Relaxed surfaces of Li2Si4O9 (Pmc21)

Miller indices refer to the conventional cell with roughly a = 24.6 Å, b = 6.1 Å, c = 4.8 Å. A slab's termination, or an adsorbate's site, needn't be the most stable one. Unless it was free, the lattice is the bulk crystal's, which may come from another functional.

A (100) slab (8 Li, 36 O and 16 Si atoms), relaxed in r2SCAN+rVV10 with the first 32 atoms held:
60
Lattice="4.8387 0 0 0 6.0851 0 0 0 36.9956" pbc="T T F"
O 4.77 1.711 12.314
O 2.351 4.374 12.314
O 2.802 0.523 13.621
Si 4.381 0.862 13.621
Si 1.961 5.223 13.621
O 0.382 5.562 13.621
O 4.77 1.711 14.927
O 2.351 4.374 14.927
Si 4.488 2.196 16.432
Si 2.069 3.889 16.432
O 2.925 2.532 16.672
O 0.506 3.553 16.672
O 0.099 1.068 17.488
O 2.519 5.017 17.488
Si 4.778 0.858 19.092
Si 2.358 5.227 19.092
O 3.194 0.529 19.414
O 0.774 5.556 19.414
O 0.426 2.067 19.987
O 2.846 4.018 19.987
Li 2.349 2.167 20.211
Li 4.768 3.918 20.211
Li 4.779 2.161 21.901
Li 2.36 3.924 21.901
O 2.839 2.054 22.109
O 0.42 4.031 22.109
O 0.781 0.524 22.808
O 3.2 5.561 22.808
Si 2.372 0.888 23.074
Si 4.792 5.197 23.074
O 2.579 1.232 24.641
O 0.16 4.853 24.641
Li 2.369 2.264 7.255
Li 4.788 3.821 7.255
O 0.535 2.092 7.363
O 2.954 3.993 7.363
O 3.251 0.541 7.794
O 0.832 5.544 7.794
Si 4.837 0.846 8.158
Si 2.418 5.239 8.158
O 0.099 1.006 9.778
O 2.519 5.08 9.778
O 2.968 2.564 10.536
O 0.549 3.521 10.536
Si 4.517 2.178 10.798
Si 2.097 3.907 10.798
Si 2.282 2.11 25.954
O 0.745 2.614 25.985
O 3.164 3.472 25.985
Si 4.701 3.975 25.954
O 2.595 1.157 27.211
O 0.176 4.928 27.211
Si 2.439 0.876 28.8
Si 0.02 5.209 28.8
O 0.845 0.537 29.106
O 3.264 5.549 29.106
O 2.953 2.077 29.683
O 0.533 4.008 29.683
Li 4.798 2.259 29.783
Li 2.378 3.826 29.783

A (100) slab (8 Li, 36 O and 16 Si atoms), relaxed in r2SCAN+rVV10 with the first 36 atoms held:
60
Lattice="4.8387 0 0 0 6.0851 0 0 0 38.6857" pbc="T T F"
Li 2.349 2.167 12.752
Li 4.768 3.918 12.752
O 0.426 2.067 12.976
O 2.846 4.018 12.976
O 3.194 0.529 13.549
O 0.774 5.556 13.549
Si 4.778 0.858 13.871
Si 2.358 5.227 13.871
O 0.099 1.068 15.476
O 2.519 5.017 15.476
O 2.925 2.532 16.291
O 0.506 3.553 16.291
Si 4.488 2.196 16.531
Si 2.069 3.889 16.531
O 4.77 1.711 18.036
O 2.351 4.374 18.036
O 2.802 0.523 19.343
Si 4.381 0.862 19.343
Si 1.961 5.223 19.343
O 0.382 5.562 19.343
O 4.77 1.711 20.649
O 2.351 4.374 20.649
Si 4.488 2.196 22.155
Si 2.069 3.889 22.155
O 2.925 2.532 22.394
O 0.506 3.553 22.394
O 0.099 1.068 23.21
O 2.519 5.017 23.21
Si 4.778 0.858 24.814
Si 2.358 5.227 24.814
O 3.194 0.529 25.136
O 0.774 5.556 25.136
O 0.426 2.067 25.71
O 2.846 4.018 25.71
Li 2.349 2.167 25.933
Li 4.768 3.918 25.933
O 4.476 2.183 7.248
Si 0.74 2.945 7.952
O 0.678 4.521 8.322
O 2.028 2.232 8.59
O 3.366 5.905 9.341
Si 0.006 5.238 9.642
Si 2.4 1.091 9.719
O 0.93 0.435 10.097
O 4.771 4.107 10.774
O 2.936 1.916 10.965
Li 2.872 3.828 11.029
Li 4.815 2.074 11.104
Li 2.396 4.011 27.582
Li 0.453 2.257 27.657
O 0.517 4.17 27.721
O 2.351 1.978 27.912
O 3.35 5.651 28.589
Si 2.425 0.847 29.043
Si 4.819 4.994 28.966
O 0.947 0.18 29.345
O 4.448 3.854 30.095
O 3.097 1.564 30.364
Si 3.159 3.14 30.734
O 2.057 3.902 31.438

A (100) slab (16 Li, 72 O and 32 Si atoms), relaxed in r2SCAN+rVV10 with the first 64 atoms held:
120
Lattice="4.8387 0 0 0 6.0851 0 0 0 61.6213" pbc="T T F"
Si 4.778 0.858 19.092
Si 2.358 5.227 19.092
O 3.194 0.529 19.414
O 0.774 5.556 19.414
O 0.426 2.067 19.987
O 2.846 4.018 19.987
Li 2.349 2.167 20.211
Li 4.768 3.918 20.211
Li 4.779 2.161 21.901
Li 2.36 3.924 21.901
O 2.839 2.054 22.109
O 0.42 4.031 22.109
O 0.781 0.524 22.808
O 3.2 5.561 22.808
Si 2.372 0.888 23.074
Si 4.792 5.197 23.074
O 2.579 1.232 24.641
O 0.16 4.853 24.641
Si 2.249 2.129 25.933
O 0.696 2.584 25.933
O 3.116 3.501 25.933
Si 4.668 3.956 25.933
O 2.579 1.232 27.225
O 0.16 4.853 27.225
Si 2.372 0.888 28.793
Si 4.792 5.197 28.793
O 0.781 0.524 29.059
O 3.2 5.561 29.059
O 2.839 2.054 29.757
O 0.42 4.031 29.757
Li 4.779 2.161 29.966
Li 2.36 3.924 29.966
Li 2.349 2.167 31.656
Li 4.768 3.918 31.656
O 0.426 2.067 31.88
O 2.846 4.018 31.88
O 3.194 0.529 32.453
O 0.774 5.556 32.453
Si 4.778 0.858 32.775
Si 2.358 5.227 32.775
O 0.099 1.068 34.379
O 2.519 5.017 34.379
O 2.925 2.532 35.195
O 0.506 3.553 35.195
Si 4.488 2.196 35.434
Si 2.069 3.889 35.434
O 4.77 1.711 36.94
O 2.351 4.374 36.94
O 2.802 0.523 38.246
Si 4.381 0.862 38.246
Si 1.961 5.223 38.246
O 0.382 5.562 38.246
O 4.77 1.711 39.553
O 2.351 4.374 39.553
Si 4.488 2.196 41.058
Si 2.069 3.889 41.058
O 2.925 2.532 41.298
O 0.506 3.553 41.298
O 0.099 1.068 42.113
O 2.519 5.017 42.113
Si 4.778 0.858 43.718
Si 2.358 5.227 43.718
O 3.194 0.529 44.04
O 0.774 5.556 44.04
Li 2.413 2.265 7.266
Li 4.832 3.82 7.266
O 0.58 2.092 7.373
O 2.999 3.993 7.373
O 3.295 0.541 7.797
O 0.876 5.544 7.797
Si 0.042 0.844 8.164
Si 2.461 5.241 8.164
O 0.137 0.998 9.786
O 2.557 5.087 9.786
O 2.996 2.559 10.504
O 0.577 3.526 10.504
Si 4.545 2.186 10.785
Si 2.125 3.899 10.785
O 4.79 1.758 12.314
O 2.371 4.327 12.314
O 2.826 0.514 13.566
Si 4.401 0.868 13.593
Si 1.982 5.217 13.593
O 0.407 5.571 13.566
O 4.774 1.683 14.924
O 2.355 4.402 14.924
Si 4.492 2.191 16.421
Si 2.073 3.894 16.421
O 2.93 2.537 16.649
O 0.511 3.548 16.649
O 0.097 1.074 17.489
O 2.517 5.011 17.489
O 0.427 2.067 44.613
O 2.847 4.018 44.613
Li 2.349 2.17 44.833
Li 4.769 3.916 44.833
Li 4.774 2.165 46.524
Li 2.354 3.92 46.524
O 2.835 2.049 46.721
O 0.416 4.036 46.721
O 0.781 0.521 47.452
O 3.2 5.564 47.452
Si 2.372 0.895 47.701
Si 4.792 5.19 47.701
O 2.584 1.282 49.256
O 0.165 4.803 49.256
Si 2.286 2.116 50.595
Si 4.705 3.969 50.595
O 0.745 2.605 50.651
O 3.164 3.48 50.651
O 2.611 1.137 51.828
O 0.192 4.948 51.828
Si 2.46 0.873 53.421
Si 0.041 5.212 53.421
O 0.867 0.537 53.734
O 3.286 5.548 53.734
O 2.976 2.079 54.294
O 0.557 4.006 54.294
Li 4.821 2.258 54.398
Li 2.402 3.827 54.398
